Relaxed point defects in Nb3N5 (Cmcm)

Each is one defect in a periodic cell, named by the atoms that it adds and removes. Nearby atoms may have rearranged, and its site needn't be the most stable one. Unless it was free, the lattice is the bulk crystal's, which may come from another functional.

One N vacancy (N49Nb30), relaxed in r2SCAN:
79
Lattice="0 -10.31 0 0 0 10.3191 -9.6588 15.4649 0" pbc="T T T"
Nb -2.035 -6.535 0.624
Nb -3.807 -1.323 0.628
Nb 0 -1.324 0.634
Nb -5.852 3.832 0.628
Nb -7.624 8.93 0.624
N -1.919 -1.963 0.775
N -7.74 3.192 0.775
N -3.882 3.238 0.771
N -5.777 8.393 0.771
N 0 -9.784 1.224
N -1.869 -4.669 1.23
N -3.807 0.513 1.225
N -5.851 5.668 1.225
N -7.789 10.796 1.23
N -1.864 2.757 2.494
N -7.794 7.912 2.494
Nb 0 -8.302 2.615
Nb -1.926 -3.091 2.586
N -3.87 -2.444 2.571
N 0 -2.411 2.595
Nb -3.854 2.089 2.591
N -5.789 2.711 2.571
Nb -5.804 7.244 2.591
Nb -7.733 12.374 2.586
N 0 -9.831 3.947
N -1.92 -4.66 3.941
N -3.855 0.498 3.928
N -5.804 5.653 3.928
N -7.739 10.805 3.941
N 0 -7.136 4.414
N -1.943 -1.974 4.399
N -7.715 3.181 4.399
N -3.838 3.191 4.37
N -5.821 8.346 4.37
Nb -3.872 -1.346 4.544
Nb -5.787 3.809 4.544
Nb -1.91 -6.487 4.566
Nb 0 -1.378 4.557
Nb -7.749 8.978 4.566
Nb 0 -8.957 5.791
Nb -1.948 -3.775 5.79
Nb -3.845 1.363 5.779
Nb -5.813 6.518 5.779
Nb -7.711 11.689 5.79
N -3.883 -3.158 5.933
N 0 -3.165 5.928
N -5.776 1.997 5.933
N -1.925 1.989 5.943
N -7.734 7.144 5.943
N -1.938 -5.626 6.392
N -3.867 -0.475 6.384
N 0 -0.485 6.401
N -5.792 4.68 6.384
N -7.721 9.839 6.392
N -1.939 -2.71 7.737
Nb -3.865 -2.066 7.748
Nb 0 -2.076 7.731
N -7.72 2.445 7.737
Nb -5.794 3.089 7.748
N 0 -7.888 7.756
Nb -1.924 -7.202 7.758
N -3.846 2.443 7.764
N -5.812 7.598 7.764
Nb -7.735 8.263 7.758
N -1.901 -5.627 9.086
N -3.848 -0.462 9.093
N 0 -0.487 9.102
N -5.811 4.693 9.093
N -7.758 9.838 9.086
Nb 0 -8.965 9.648
N -3.862 -3.165 9.57
N 0 -3.167 9.551
N -5.797 1.99 9.57
N -1.898 2.04 9.621
N -7.761 7.195 9.621
Nb -1.913 -3.808 9.722
Nb -3.87 1.372 9.692
Nb -5.789 6.527 9.692
Nb -7.746 11.657 9.722
